Relaxed point defects in AlSc2Cu3O6 (P6322)

Each is one defect in a periodic cell, named by the atoms that it adds and removes. Nearby atoms may have rearranged, and its site needn't be the most stable one. Unless it was free, the lattice is the bulk crystal's, which may come from another functional.

O in place of one Cu atom (Al8Cu23O49Sc16, charge -3), relaxed in r2SCAN:
96
Lattice="10.7284 0 0 5.3642 9.291 0 0 0 11.2928" pbc="T T T"
Cu 11.497 4.686 0.012
Cu 9.012 6.223 0.013
Cu 11.81 7.363 0.009
O 10.816 9.288 0.024
O 11.554 1.708 1.822
O 6.285 1.844 1.834
O 3.717 3.069 1.808
O 9.072 3.054 1.838
O 6.141 4.573 1.825
O 8.905 6.343 1.837
O 14.264 6.323 1.832
O 6.36 7.697 1.817
O 14.16 9.184 1.824
O 11.492 4.537 1.852
O 11.819 7.55 1.86
O 8.689 9.192 1.855
Sc 5.304 0.002 2.054
Sc 10.704 0.014 2.68
Sc 8.045 4.65 2.69
Sc 13.384 4.624 2.704
Al 5.356 3.107 2.845
Al 10.714 3.094 2.827
Al 8.04 7.775 2.832
Sc 2.721 1.491 2.91
Sc 5.351 6.201 2.901
Al 13.387 7.733 2.856
Sc 7.977 1.526 2.981
Sc 10.715 6.239 3.014
O 9.916 1.649 3.815
O 4.587 1.655 3.768
O 12.358 3.12 3.82
O 7.01 3.195 3.833
O 4.495 4.507 3.81
O 9.854 4.49 3.828
O 7.244 6.307 3.806
O 12.653 6.252 3.849
O 9.667 7.784 3.821
O 15.039 7.788 3.812
O 7.097 9.142 3.832
O 12.514 9.127 3.786
Cu 1.708 0 5.639
Cu 7.064 0.003 5.628
Cu 4.483 1.506 5.611
Cu 9.818 1.57 5.641
Cu 7.16 3.131 5.633
Cu 12.476 3.056 5.646
Cu 4.489 4.666 5.63
Cu 7.107 6.233 5.633
Cu 12.522 6.155 5.649
Cu 15.181 7.715 5.635
Cu 9.852 4.623 5.65
Cu 9.851 7.78 5.661
O 1.731 0.145 7.446
O 4.285 1.521 7.445
O 7.283 3.034 7.433
O 12.37 6.093 7.449
O 7.174 0.162 7.466
O 9.678 1.501 7.466
O 1.873 2.984 7.474
O 4.489 4.796 7.452
O 9.854 4.775 7.47
O 6.989 6.166 7.459
O 4.547 7.637 7.462
O 9.937 7.61 7.497
Sc 5.345 3.042 8.265
Sc 13.332 7.768 8.293
Al 2.673 1.513 8.444
Al 8.019 1.552 8.416
Sc 10.711 3.085 8.382
Al 10.713 6.181 8.432
Sc 8.086 7.798 8.362
Al 5.346 6.194 8.453
Sc 2.68 4.638 8.589
Sc 8.015 4.665 8.577
Sc 16.066 9.273 8.598
Sc 10.659 9.288 9.327
O 3.318 0.099 9.432
O 6.453 1.729 9.424
O 3.54 2.944 9.446
O 8.894 2.963 9.445
O 6.125 4.749 9.43
O 3.704 6.236 9.438
O 11.639 7.446 9.449
O 8.791 0.105 9.452
O 0.994 1.59 9.46
O 11.505 4.716 9.454
O 9.077 6.221 9.475
O 6.188 7.58 9.456
Cu 8.807 0.002 11.284
Cu 11.593 1.693 11.283
Cu 6.454 1.922 11.276
Cu 8.939 2.988 11.291
Cu 3.653 3.065 11.269
Cu 6.137 4.602 11.268
Cu 14.307 6.3 11.277
Cu 6.231 7.589 11.286

O in place of one Cu atom (Al8Cu23O49Sc16, charge -2, atomic moments summing to 1 μB), relaxed in r2SCAN:
96
Lattice="10.7284 0 0 5.3642 9.291 0 0 0 11.2928" pbc="T T T"
Cu 11.473 4.673 0.013
Cu 9.005 6.218 0.018
Cu 11.737 7.418 0.011
Cu 6.226 7.607 0
O 11.549 1.702 1.816
O 6.271 1.836 1.829
O 9.061 3.048 1.83
O 3.714 3.075 1.803
O 11.486 4.54 1.846
O 6.139 4.57 1.817
O 8.906 6.337 1.843
O 14.253 6.328 1.824
O 6.365 7.701 1.821
O 8.73 9.186 1.837
O 14.152 9.184 1.827
O 11.795 7.544 1.859
Sc 10.684 9.29 2.164
Sc 10.701 0.011 2.69
Sc 13.38 4.623 2.713
Sc 8.039 4.65 2.699
Al 5.349 3.108 2.843
Al 10.712 3.088 2.823
Al 8.047 7.778 2.826
Sc 2.717 1.49 2.886
Sc 5.35 6.204 2.905
Al 13.381 7.732 2.854
Sc 7.985 1.529 2.988
Sc 10.706 6.224 3.033
O 4.589 1.638 3.761
O 9.913 1.647 3.816
O 12.358 3.115 3.812
O 7.001 3.187 3.828
O 4.492 4.508 3.807
O 9.848 4.477 3.829
O 7.244 6.308 3.807
O 12.647 6.257 3.849
O 9.679 7.796 3.826
O 15.031 7.786 3.811
O 7.112 9.146 3.825
O 12.486 9.131 3.784
Cu 1.739 0.001 5.638
Cu 4.491 1.492 5.612
Cu 9.815 1.575 5.643
Cu 12.473 3.045 5.64
Cu 7.15 3.122 5.63
Cu 4.487 4.677 5.628
Cu 7.107 6.241 5.636
Cu 4.452 7.711 5.634
Cu 12.383 9.289 5.64
Cu 9.851 4.61 5.652
Cu 12.514 6.166 5.652
Cu 9.857 7.797 5.674
O 7.28 3.03 7.432
O 1.747 0.142 7.452
O 7.119 0.155 7.497
O 4.312 1.496 7.457
O 9.665 1.5 7.467
O 1.878 2.978 7.47
O 4.485 4.81 7.451
O 9.856 4.779 7.472
O 12.363 6.1 7.454
O 6.993 6.173 7.464
O 4.547 7.641 7.462
O 9.949 7.644 7.522
Sc 5.34 3.064 8.253
Sc 13.347 7.759 8.294
Al 8.015 1.556 8.424
Sc 10.713 3.082 8.375
Al 10.71 6.178 8.438
Sc 8.079 7.8 8.393
Al 2.682 1.51 8.453
Al 5.347 6.2 8.456
Sc 2.676 4.636 8.579
Sc 8.014 4.666 8.565
Sc 16.066 9.278 8.589
Sc 5.323 -0.001 9.136
O 3.366 0.103 9.444
O 6.434 1.745 9.426
O 3.541 2.951 9.441
O 6.124 4.751 9.434
O 3.697 6.24 9.445
O 8.788 0.104 9.451
O 0.999 1.587 9.458
O 8.888 2.961 9.453
O 11.502 4.716 9.464
O 9.074 6.212 9.48
O 11.631 7.447 9.456
O 6.184 7.587 9.464
Cu 8.833 0 11.285
Cu 11.587 1.677 11.279
Cu 6.391 1.86 11.275
Cu 8.957 2.983 11.29
Cu 3.647 3.068 11.265
Cu 6.13 4.617 11.268
Cu 14.33 6.308 11.278
O 11.034 9.285 11.288

O in place of one Sc atom (Al8Cu24O49Sc15, charge -1, atomic moments summing to 2.1 μB), loosely relaxed in r2SCAN:
96
Lattice="10.7284 0 0 5.3642 9.291 0 0 0 11.2928" pbc="T T T"
Cu 6.308 1.631 0.013
Cu 3.624 2.984 0.034
Cu 8.989 3.12 0.007
Cu 11.548 4.64 0.041
Cu 6.168 4.652 0.034
Cu 8.973 6.268 0.037
Cu 14.296 6.252 0.008
Cu 11.681 7.628 0.02
Cu 8.879 9.276 0.01
O 9.709 0.453 1.545
O 13.791 8.96 1.63
O 6.247 1.672 1.83
O 11.66 1.919 1.768
O 3.751 3.051 1.848
O 9.101 3.202 1.814
O 14.21 6.272 1.825
O 6.57 7.595 1.766
O 8.924 9.153 1.818
O 6.18 4.535 1.851
O 11.584 4.577 1.861
O 8.914 6.289 1.859
O 11.739 7.691 1.852
Sc 5.388 0.031 2.838
Sc 2.537 1.442 2.849
Sc 8.269 1.471 2.781
Al 5.395 3.088 2.837
Al 10.753 3.109 2.839
Sc 2.742 4.586 2.839
Sc 5.381 6.385 2.835
Al 8.061 7.742 2.84
Sc 8.019 4.631 2.863
Sc 10.72 6.175 2.865
Al 13.377 7.627 2.934
O 4.552 1.67 3.828
O 7.055 3.034 3.808
O 4.592 4.526 3.835
O 9.752 7.742 3.846
O 12.612 9.141 3.828
O 9.884 1.868 3.898
O 12.403 3.117 3.875
O 9.909 4.555 3.859
O 12.564 6.236 3.864
O 7.254 6.304 3.869
O 14.929 7.641 3.863
O 7.405 9.099 3.893
Cu 4.424 1.605 5.642
Cu 7.15 2.988 5.628
Cu 15.092 7.619 5.646
Cu 12.585 9.287 5.635
Cu 9.767 1.799 5.665
Cu 12.483 3.062 5.685
Cu 9.919 4.615 5.679
Cu 4.561 4.656 5.654
Cu 12.474 6.19 5.679
Cu 7.119 6.266 5.677
Cu 9.793 7.699 5.67
Cu 7.381 9.223 5.666
O 1.862 0.124 7.486
O 7.188 0.139 7.46
O 4.318 1.54 7.481
O 9.686 1.556 7.483
O 1.864 2.977 7.514
O 7.228 2.977 7.472
O 4.523 4.772 7.496
O 9.892 4.765 7.513
O 7.004 6.18 7.507
O 12.351 6.153 7.503
O 4.561 7.611 7.473
O 9.907 7.613 7.506
Sc 5.361 3.095 8.448
Sc 13.403 7.729 8.369
Sc 5.357 -0.001 8.497
Al 2.678 1.543 8.484
Al 8.035 1.554 8.454
Sc 10.726 3.09 8.495
Sc 2.678 4.637 8.531
Sc 8.036 4.641 8.506
Al 5.357 6.192 8.487
Al 10.719 6.184 8.499
Sc 8.038 7.738 8.481
Sc 5.367 9.287 8.453
O 8.851 0.113 9.393
O 3.501 0.122 9.475
O 1.033 1.528 9.472
O 6.403 1.553 9.47
O 3.514 2.954 9.488
O 8.857 2.963 9.478
O 6.166 4.764 9.486
O 11.538 4.765 9.501
O 3.705 6.216 9.47
O 9.079 6.196 9.494
O 6.173 7.622 9.473
O 11.561 7.61 9.475
Cu 13.84 9.103 11.137
Cu 11.712 1.78 11.289
Cu 6.436 7.567 11.289

O in place of one Sc atom (Al8Cu24O49Sc15, charge -3), loosely relaxed in r2SCAN:
96
Lattice="10.7284 0 0 5.3642 9.291 0 0 0 11.2928" pbc="T T T"
Cu 1.04 1.562 0.012
Cu 14.175 9.289 0.001
Cu 8.672 2.802 0.195
O 6.175 1.658 1.835
O 11.527 1.664 1.832
O 3.723 3.086 1.819
O 6.19 4.507 1.834
O 11.539 4.489 1.807
O 8.833 6.294 1.823
O 14.235 6.31 1.806
O 6.392 7.728 1.815
O 11.764 7.736 1.799
O 8.855 9.151 1.807
O 14.22 9.154 1.837
O 9.067 3.087 1.929
Sc 2.668 1.539 2.803
Al 5.353 3.084 2.815
Al 10.728 3.083 2.836
Sc 13.397 4.63 2.786
Sc 5.355 6.18 2.811
Sc 10.72 6.175 2.758
Al 8.035 7.729 2.805
Al 13.404 7.724 2.8
Sc 10.714 9.273 2.791
Sc 16.081 9.279 2.81
Sc 8.035 1.528 2.871
Sc 8.036 4.639 2.881
O 9.922 1.648 3.832
O 4.528 1.653 3.791
O 6.976 3.083 3.825
O 12.371 3.091 3.793
O 4.524 4.508 3.8
O 9.925 4.523 3.799
O 7.208 6.322 3.822
O 12.581 6.302 3.765
O 9.684 7.722 3.776
O 15.045 7.725 3.804
O 12.566 9.127 3.795
O 7.22 9.15 3.785
Cu 1.888 0.009 5.616
Cu 4.411 1.627 5.628
Cu 1.83 2.97 5.621
Cu 4.557 4.648 5.641
Cu 9.927 4.785 5.609
Cu 12.472 6.278 5.6
Cu 4.449 7.669 5.645
Cu 9.802 7.659 5.613
Cu 12.594 9.24 5.621
Cu 9.741 1.578 5.661
Cu 7.109 3.019 5.655
Cu 7.129 6.232 5.664
O 1.886 0.125 7.427
O 7.205 0.065 7.437
O 9.569 1.455 7.442
O 2.042 2.923 7.395
O 9.872 5.031 7.366
O 12.413 6.235 7.412
O 9.915 7.691 7.432
O 4.385 1.56 7.451
O 7.254 2.958 7.465
O 4.558 4.782 7.461
O 7.048 6.152 7.482
O 4.596 7.639 7.463
Sc 5.357 0.002 8.441
Al 8.018 1.457 8.384
Sc 13.271 4.553 8.431
Al 10.76 6.222 8.442
Sc 8.028 7.733 8.422
Sc 10.754 0.204 8.477
Al 2.691 1.562 8.453
Sc 5.399 3.145 8.46
Sc 8.307 4.553 8.52
Al 5.404 6.193 8.458
Sc 13.472 7.696 8.461
O 3.547 0.105 9.436
O 6.362 1.51 9.439
O 3.76 6.16 9.441
O 6.187 7.639 9.443
O 11.586 7.686 9.431
O 8.852 0.083 9.471
O 1.211 1.407 9.534
O 3.556 2.974 9.465
O 6.255 4.781 9.465
O 11.677 5.037 9.511
O 9.115 6.308 9.47
O 9.74 3.56 9.646
O 8.424 2.762 9.696
Cu 3.48 0 11.259
Cu 6.303 1.587 11.278
Cu 3.629 3.014 11.278
Cu 6.197 4.644 11.284
Cu 11.571 4.746 11.275
Cu 3.638 6.233 11.259
Cu 9.006 6.338 11.284
Cu 6.302 7.676 11.263
Cu 11.667 7.66 11.255

O in place of one Sc atom (Al8Cu24O49Sc15, charge -2, atomic moments summing to 1 μB), loosely relaxed in r2SCAN:
96
Lattice="10.7284 0 0 5.3642 9.291 0 0 0 11.2928" pbc="T T T"
Cu 1.056 1.556 0.007
Cu 14.175 9.286 0
Cu 8.661 2.807 0.163
O 6.196 1.665 1.825
O 11.533 1.666 1.825
O 3.728 3.088 1.815
O 6.195 4.509 1.827
O 11.54 4.49 1.81
O 8.836 6.297 1.825
O 14.232 6.312 1.802
O 6.394 7.729 1.81
O 11.764 7.739 1.797
O 8.859 9.152 1.804
O 14.216 9.169 1.835
O 9.063 3.08 1.906
Sc 2.675 1.54 2.806
Al 5.358 3.089 2.812
Al 10.73 3.085 2.831
Sc 13.401 4.633 2.798
Sc 5.354 6.185 2.809
Sc 10.724 6.176 2.761
Al 8.036 7.732 2.807
Al 13.405 7.725 2.797
Sc 5.359 9.278 2.809
Sc 10.713 9.277 2.791
Sc 8.04 1.531 2.912
Sc 8.036 4.641 2.878
O 4.541 1.656 3.789
O 9.93 1.654 3.829
O 6.979 3.091 3.83
O 12.373 3.09 3.794
O 4.53 4.511 3.801
O 9.919 4.522 3.805
O 7.208 6.321 3.823
O 12.58 6.304 3.771
O 9.687 7.725 3.779
O 15.044 7.731 3.8
O 12.565 9.126 3.795
O 7.222 9.153 3.786
Cu 1.889 0.011 5.616
Cu 4.414 1.63 5.626
Cu 1.837 2.965 5.621
Cu 4.556 4.647 5.641
Cu 9.918 4.797 5.62
Cu 12.471 6.274 5.605
Cu 9.802 7.647 5.616
Cu 4.446 7.672 5.641
Cu 12.593 9.234 5.62
Cu 9.747 1.581 5.656
Cu 7.106 3.021 5.659
Cu 7.134 6.227 5.665
O 1.886 0.121 7.428
O 7.2 0.061 7.433
O 9.568 1.456 7.436
O 4.388 1.553 7.449
O 2.046 2.919 7.394
O 9.873 4.994 7.383
O 12.403 6.228 7.416
O 9.913 7.672 7.435
O 7.254 2.959 7.468
O 4.554 4.781 7.461
O 7.051 6.146 7.486
O 4.594 7.636 7.46
Al 8.017 1.447 8.367
Sc 5.387 3.139 8.446
Sc 13.266 4.549 8.433
Sc 8.026 7.739 8.432
Sc 10.721 9.286 8.437
Sc 10.748 0.2 8.467
Al 2.691 1.559 8.451
Sc 8.271 4.579 8.512
Al 5.396 6.193 8.458
Al 10.755 6.216 8.453
Sc 13.471 7.694 8.458
O 3.552 0.105 9.437
O 6.373 1.513 9.445
O 3.753 6.157 9.441
O 6.183 7.637 9.441
O 11.585 7.684 9.433
O 8.848 0.089 9.473
O 1.208 1.401 9.533
O 3.557 2.969 9.466
O 6.25 4.775 9.463
O 11.67 5.029 9.519
O 9.107 6.303 9.476
O 8.435 2.774 9.673
O 9.735 3.56 9.688
Cu 3.483 0.004 11.258
Cu 6.31 1.599 11.277
Cu 3.636 3.007 11.277
Cu 6.193 4.648 11.281
Cu 11.581 4.755 11.282
Cu 3.626 6.236 11.257
Cu 8.995 6.35 11.289
Cu 6.3 7.671 11.26
Cu 11.67 7.663 11.254

O in place of one Al atom (Al7Cu24O49Sc16, charge -1, atomic moments summing to 2.1 μB), loosely relaxed in r2SCAN:
96
Lattice="10.7284 0 0 5.3642 9.291 0 0 0 11.2928" pbc="T T T"
Cu 11.677 7.655 -0.001
O 0.934 1.242 1.632
O 11.669 4.962 1.626
O 8.789 3.105 1.711
O 6.147 1.676 1.8
O 3.737 3.1 1.802
O 6.148 4.526 1.798
O 14.232 6.343 1.798
O 8.848 6.352 1.8
O 6.397 7.696 1.808
O 11.76 7.798 1.811
O 14.205 9.145 1.794
O 8.865 9.156 1.803
Sc 13.338 4.641 2.729
Sc 5.346 0.018 2.805
Sc 2.599 1.575 2.758
Sc 8.085 1.578 2.801
Al 5.362 3.102 2.825
Sc 8.076 4.628 2.796
Sc 5.355 6.185 2.809
Al 13.387 7.742 2.811
Al 8.023 7.752 2.81
Sc 10.695 0.017 2.858
Sc 10.694 6.174 2.873
O 11.985 3.1 3.313
O 4.593 1.653 3.813
O 6.991 3.098 3.821
O 4.597 4.547 3.811
O 12.589 6.311 3.829
O 7.186 6.357 3.815
O 15.015 7.691 3.81
O 9.654 7.802 3.817
O 12.546 9.134 3.813
O 7.223 9.178 3.829
O 9.717 1.382 3.936
O 9.702 4.81 3.939
O 2.467 3.141 4.177
Cu 4.461 1.614 5.631
Cu 7.053 3.025 5.634
Cu 4.558 4.639 5.632
Cu 7.125 6.263 5.63
Cu 12.511 6.29 5.643
Cu 9.732 7.68 5.631
Cu 15.099 7.661 5.626
Cu 7.273 9.234 5.641
Cu 12.609 9.281 5.622
Cu 9.64 1.426 5.692
Cu 9.718 4.816 5.698
Cu 2.114 3.082 5.885
O 1.856 0.109 7.463
O 7.2 0.122 7.459
O 4.3 1.536 7.469
O 9.656 1.552 7.503
O 7.196 2.963 7.463
O 4.513 4.767 7.471
O 9.878 4.756 7.505
O 6.984 6.185 7.465
O 12.36 6.186 7.467
O 4.52 7.598 7.456
O 9.891 7.61 7.463
O 1.822 2.958 7.62
Sc 5.343 3.091 8.443
Al 10.703 6.197 8.441
Sc 13.39 7.737 8.44
Sc 16.067 9.271 8.412
Al 2.671 1.521 8.495
Al 8.013 1.537 8.463
Sc 10.683 3.085 8.508
Sc 8.014 4.642 8.458
Sc 13.404 4.648 8.508
Al 5.344 6.186 8.458
Sc 8.023 7.729 8.455
Sc 10.707 9.284 8.452
O 8.844 0.107 9.446
O 1.006 1.497 9.421
O 6.379 1.534 9.449
O 8.819 2.96 9.439
O 6.161 4.764 9.446
O 11.516 4.787 9.41
O 6.162 7.613 9.444
O 3.491 0.108 9.457
O 3.511 2.953 9.476
O 3.706 6.203 9.456
O 9.059 6.195 9.454
O 11.531 7.616 9.453
Cu 0.976 1.196 11.193
Cu 8.723 3.03 11.248
Cu 11.649 4.997 11.19
Cu 6.289 1.668 11.282
Cu 3.702 3.026 11.287
Cu 6.18 4.597 11.276
Cu 8.938 6.318 11.28
Cu 14.292 6.289 11.279
Cu 6.296 7.718 11.281
Cu 8.81 9.247 11.284
Cu 14.19 9.239 11.274

O in place of one Al atom (Al7Cu24O49Sc16, charge -3), loosely relaxed in r2SCAN:
96
Lattice="10.7284 0 0 5.3642 9.291 0 0 0 11.2928" pbc="T T T"
Cu 6.258 1.609 0.013
Cu 3.656 3.035 0.006
Cu 6.17 4.642 0.01
Cu 14.335 6.273 0.004
Cu 6.354 7.66 0.01
Cu 11.713 7.687 0.011
Cu 14.192 9.245 0.001
Cu 8.864 9.278 0.007
O 8.277 3.111 1.464
O 1.002 1.38 1.708
O 11.741 4.816 1.712
O 6.13 1.656 1.832
O 3.732 3.102 1.82
O 6.128 4.545 1.832
O 8.865 6.312 1.814
O 14.267 6.357 1.82
O 6.439 7.687 1.826
O 11.799 7.802 1.826
O 8.906 9.137 1.821
O 14.228 9.18 1.815
O 9.456 3.113 2.381
Sc 0.026 0.016 2.79
Sc 5.373 0.016 2.833
Sc 2.634 1.577 2.838
Al 5.36 3.099 2.817
Sc 13.37 4.627 2.839
Sc 5.37 6.184 2.833
Sc 10.751 6.174 2.795
Al 8.069 7.744 2.83
Al 13.428 7.75 2.831
Sc 8.133 1.569 2.911
Sc 8.118 4.637 2.912
O 4.575 1.673 3.836
O 6.983 3.098 3.838
O 4.576 4.525 3.839
O 7.214 6.346 3.838
O 12.61 6.347 3.838
O 15.052 7.684 3.825
O 9.691 7.809 3.826
O 7.246 9.143 3.837
O 12.581 9.148 3.837
O 1.939 3.105 3.92
O 9.791 1.214 4.012
O 9.768 4.989 4.023
Cu 7.038 3.027 5.65
Cu 9.784 7.68 5.647
Cu 4.441 1.647 5.653
Cu 1.952 3.048 5.685
Cu 4.551 4.61 5.657
Cu 7.158 6.294 5.654
Cu 12.52 6.315 5.657
Cu 15.146 7.696 5.651
Cu 7.26 9.247 5.657
Cu 12.633 9.243 5.654
Cu 9.774 1.311 5.75
Cu 9.806 4.889 5.758
O 1.881 0.115 7.49
O 7.236 0.115 7.485
O 4.347 1.545 7.491
O 9.712 1.513 7.532
O 1.905 2.969 7.5
O 7.206 2.957 7.468
O 4.566 4.769 7.491
O 9.941 4.789 7.543
O 7.013 6.21 7.482
O 12.394 6.2 7.489
O 4.561 7.616 7.492
O 9.925 7.619 7.491
Al 8.051 1.529 8.446
Sc 10.768 3.092 8.425
Sc 8.054 4.656 8.408
Al 2.709 1.544 8.47
Sc 5.378 3.096 8.5
Sc 2.708 4.646 8.471
Al 5.381 6.193 8.475
Al 10.75 6.203 8.496
Sc 8.065 7.743 8.483
Sc 13.429 7.738 8.473
Sc 5.385 9.281 8.504
Sc 10.746 9.289 8.47
O 8.895 2.972 9.315
O 1.066 1.555 9.425
O 11.578 4.763 9.43
O 3.525 0.128 9.463
O 8.87 0.115 9.469
O 6.424 1.54 9.467
O 3.523 2.97 9.469
O 6.215 4.775 9.461
O 3.742 6.19 9.463
O 9.09 6.194 9.463
O 6.203 7.607 9.471
O 11.564 7.617 9.47
Cu 8.689 3.084 11.061
Cu 1.034 1.466 11.239
Cu 11.684 4.774 11.243
Cu 8.95 6.293 11.29

O in place of one Al atom (Al7Cu24O49Sc16, charge -5), loosely relaxed in r2SCAN:
96
Lattice="10.7284 0 0 5.3642 9.291 0 0 0 11.2928" pbc="T T T"
Cu 6.232 1.71 0.062
Cu 6.092 4.559 0.058
Cu 9.028 6.32 0.058
Cu 11.639 7.624 0.053
Cu 6.268 7.68 0.066
Cu 14.225 9.21 0.07
O 1.925 3.08 0.754
O 0.686 1.054 1.633
O 8.787 3.079 1.745
O 11.407 5.083 1.673
O 4.004 3.08 1.827
O 14.211 6.312 1.809
O 8.841 9.155 1.803
O 6.216 1.642 1.891
O 6.204 4.535 1.884
O 8.824 6.38 1.878
O 6.352 7.631 1.891
O 11.72 7.821 1.875
O 14.183 9.088 1.891
Sc 2.463 1.675 2.409
Sc 13.197 4.493 2.393
Sc 8.111 1.549 2.838
Sc 8.103 4.629 2.797
Sc 5.304 0.052 2.858
Al 5.405 3.085 2.942
Sc 5.3 6.116 2.886
Al 13.345 7.7 2.858
Al 7.984 7.766 2.856
Sc 10.684 6.224 3.017
Sc 16.048 9.237 3.004
O 1.914 3.09 3.734
O 12.599 6.252 3.82
O 7.227 9.212 3.828
O 4.567 1.666 3.871
O 7.036 3.093 3.897
O 4.562 4.495 3.877
O 7.161 6.348 3.883
O 14.965 7.625 3.902
O 9.599 7.846 3.887
O 12.514 9.111 3.886
O 9.715 1.383 4.012
O 9.693 4.771 3.985
Cu 1.965 3.051 5.527
Cu 1.891 0.032 5.649
Cu 12.558 6.22 5.635
Cu 4.425 1.616 5.67
Cu 7.13 3.054 5.716
Cu 4.505 4.622 5.676
Cu 9.703 4.804 5.736
Cu 7.136 6.237 5.692
Cu 9.709 7.743 5.697
Cu 15.092 7.661 5.719
Cu 12.576 9.283 5.692
Cu 9.685 1.405 5.768
O 1.913 3 7.384
O 1.823 0.14 7.494
O 7.185 0.149 7.529
O 4.352 1.518 7.51
O 4.549 4.791 7.51
O 9.826 4.832 7.536
O 7.014 6.153 7.529
O 12.373 6.2 7.468
O 4.591 7.663 7.546
O 9.936 7.653 7.52
O 9.668 1.462 7.575
O 7.244 2.998 7.555
Sc 10.734 3.106 8.271
Al 2.687 1.57 8.428
Sc 8.033 7.751 8.394
Sc 13.419 7.752 8.415
Al 8.039 1.548 8.525
Sc 5.359 3.104 8.517
Sc 13.405 4.646 8.496
Al 5.369 6.202 8.499
Al 10.728 6.204 8.497
Sc 5.365 0.005 8.609
Sc 10.74 0.03 8.74
Sc 8.052 4.654 8.661
O 1.056 1.673 9.369
O 3.503 2.983 9.418
O 11.528 4.734 9.366
O 3.46 0.128 9.458
O 8.802 0.091 9.524
O 6.416 1.568 9.514
O 8.938 2.954 9.45
O 6.162 4.783 9.511
O 3.713 6.212 9.46
O 9.088 6.264 9.5
O 6.227 7.586 9.508
O 11.581 7.591 9.486
Cu 11.562 1.54 11.197
Cu 11.437 4.666 11.215
Cu 3.8 3.03 11.271
Cu 8.979 3.05 11.275
Cu 14.347 6.33 11.291
Cu 8.844 9.226 11.282

O in place of one Al atom (Al7Cu24O49Sc16, charge -2, atomic moments summing to 1 μB), loosely relaxed in r2SCAN:
96
Lattice="10.7284 0 0 5.3642 9.291 0 0 0 11.2928" pbc="T T T"
O 0.938 1.238 1.637
O 11.669 4.965 1.625
O 8.788 3.103 1.718
O 6.146 1.676 1.803
O 3.738 3.1 1.805
O 6.149 4.526 1.8
O 14.232 6.343 1.799
O 8.844 6.352 1.799
O 6.396 7.694 1.81
O 11.759 7.802 1.809
O 14.207 9.145 1.798
O 8.865 9.156 1.805
Sc 13.33 4.636 2.726
Sc 5.352 0.016 2.805
Sc 2.601 1.575 2.76
Sc 8.086 1.58 2.804
Al 5.363 3.102 2.826
Sc 8.081 4.624 2.798
Sc 5.354 6.183 2.808
Al 13.384 7.743 2.809
Al 8.022 7.751 2.811
Sc 10.695 0.022 2.859
Sc 10.699 6.174 2.857
O 11.993 3.094 3.302
O 4.593 1.653 3.814
O 6.991 3.101 3.822
O 4.597 4.547 3.81
O 12.589 6.312 3.826
O 7.186 6.356 3.816
O 15.013 7.689 3.809
O 9.653 7.802 3.813
O 12.547 9.136 3.815
O 7.223 9.176 3.83
O 9.717 1.38 3.937
O 9.709 4.815 3.934
O 2.466 3.141 4.183
Cu 4.466 1.613 5.633
Cu 7.063 3.03 5.635
Cu 4.552 4.635 5.632
Cu 7.127 6.263 5.631
Cu 12.51 6.291 5.641
Cu 9.733 7.68 5.628
Cu 15.094 7.661 5.626
Cu 7.268 9.234 5.642
Cu 12.596 9.272 5.627
Cu 9.656 1.434 5.695
Cu 9.738 4.808 5.695
Cu 2.1 3.091 5.891
O 1.856 0.109 7.464
O 7.201 0.123 7.463
O 4.299 1.535 7.471
O 9.657 1.553 7.506
O 7.196 2.964 7.465
O 4.511 4.767 7.473
O 9.877 4.757 7.504
O 6.983 6.184 7.467
O 12.362 6.186 7.467
O 4.519 7.598 7.457
O 9.889 7.61 7.461
O 1.82 2.957 7.626
Sc 5.343 3.09 8.445
Al 10.703 6.197 8.439
Sc 13.387 7.738 8.442
Sc 16.065 9.274 8.412
Al 2.671 1.521 8.496
Al 8.014 1.538 8.464
Sc 10.681 3.086 8.514
Sc 8.017 4.639 8.461
Sc 13.4 4.648 8.514
Al 5.342 6.186 8.457
Sc 8.024 7.729 8.453
Sc 10.708 9.284 8.454
O 8.845 0.108 9.445
O 1.006 1.496 9.419
O 6.378 1.535 9.446
O 8.818 2.961 9.439
O 6.161 4.765 9.444
O 11.515 4.787 9.401
O 6.161 7.612 9.441
O 11.528 7.615 9.443
O 3.489 0.107 9.456
O 3.512 2.952 9.474
O 3.707 6.204 9.455
O 9.058 6.197 9.451
Cu 0.968 1.218 11.195
Cu 11.652 4.958 11.184
Cu 6.279 1.66 11.281
Cu 3.702 3.028 11.288
Cu 8.734 3.04 11.25
Cu 6.179 4.594 11.276
Cu 8.938 6.315 11.278
Cu 14.287 6.289 11.279
Cu 6.298 7.714 11.28
Cu 11.677 7.668 11.284
Cu 8.812 9.247 11.285
Cu 14.194 9.246 11.275
